Relaxed crystal structures

Rb2PdPb6 (P-62m), relaxed in r2SCAN+rVV10:
{"group": "P-62m", "cell": {"a": 9.431, "c": 4.185}, "sites": [["Pd", "1a", 0, 0, 0], ["Rb", "2d", "1/3", "2/3", 0.5], ["Pb", "3f", 0.2985, 0, 0], ["Pb", "3g", 0.7825, 0, 0.5]]}

Cs2PdPb6 (P-62m), relaxed in r2SCAN+rVV10:
{"group": "P-62m", "cell": {"a": 9.745, "c": 4.178}, "sites": [["Pd", "1a", 0, 0, 0], ["Cs", "2d", "1/3", "2/3", 0.5], ["Pb", "3f", 0.2891, 0, 0], ["Pb", "3g", 0.7899, 0, 0.5]]}

PdTh2Te6 (Pm), relaxed in r2SCAN+rVV10:
{"group": "Pm", "cell": {"a": 6.2, "b": 4.449, "c": 10.394, "beta": 97.58}, "sites": [["Pd", "1a", 0.125, 0, 0.977], ["Th", "1a", 0.2617, 0, 0.6898], ["Th", "1b", 0.6923, 0.5, 0.3631], ["Te", "1a", 0.7388, 0, 0.583], ["Te", "1b", 0.2126, 0.5, 0.463], ["Te", "1a", 0.4162, 0, 0.1928], ["Te", "1a", 0.8619, 0, 0.1745], ["Te", "1b", 0.5336, 0.5, 0.8615], ["Te", "1b", 0.0223, 0.5, 0.8533]]}

PdTh2Te6 (C2/m), relaxed in r2SCAN+rVV10:
{"group": "C2/m", "cell": {"a": 21.091, "b": 6.222, "c": 4.436, "beta": 90.28}, "sites": [["Pd", "2a", 0, 0, 0], ["Th", "4i", 0.6707, 0, 0.7513], ["Te", "4i", 0.7793, 0, 0.2504], ["Te", "8j", 0.0846, 0.2661, 0.2421]]}

Cs2PdSn6 (P-62m), relaxed in r2SCAN+rVV10:
{"group": "P-62m", "cell": {"a": 9.671, "c": 4.014}, "sites": [["Pd", "1a", 0, 0, 0], ["Cs", "2d", "1/3", "2/3", 0.5], ["Sn", "3f", 0.2823, 0, 0], ["Sn", "3g", 0.7968, 0, 0.5]]}

Cs2PdSn6 (P-62m), relaxed in LDA:
{"group": "P-62m", "cell": {"a": 9.453, "c": 3.959}, "sites": [["Pd", "1a", 0, 0, 0], ["Cs", "2d", "1/3", "2/3", 0.5], ["Sn", "3f", 0.2854, 0, 0], ["Sn", "3g", 0.7933, 0, 0.5]]}

Y2PdTe6 (C2/m), relaxed in r2SCAN+rVV10:
{"group": "C2/m", "cell": {"a": 21.626, "b": 6.127, "c": 4.45, "beta": 99.81}, "sites": [["Pd", "2a", 0, 0, 0], ["Y", "4i", 0.6778, 0, 0.6945], ["Te", "4i", 0.7773, 0, 0.2752], ["Te", "8j", 0.0929, 0.2714, 0.1199]]}

PdHf2Se6 (C2/m), relaxed in r2SCAN+rVV10:
{"group": "C2/m", "cell": {"a": 13.186, "b": 3.547, "c": 10.402, "beta": 119.63}, "sites": [["Pd", "2a", 0, 0, 0], ["Hf", "4i", 0.3167, 0, 0.7009], ["Se", "4i", 0.0096, 0, 0.2424], ["Se", "4i", 0.2123, 0, 0.1217], ["Se", "4i", 0.3508, 0, 0.458]]}

PdV2S6 (C2/m), relaxed in r2SCAN+rVV10:
{"group": "C2/m", "cell": {"a": 11.757, "b": 3.08, "c": 9.651, "beta": 115.25}, "sites": [["Pd", "2a", 0, 0, 0], ["V", "4i", 0.3208, 0, 0.7062], ["S", "4i", 0.0136, 0, 0.2482], ["S", "4i", 0.2179, 0, 0.1344], ["S", "4i", 0.3324, 0, 0.4561]]}
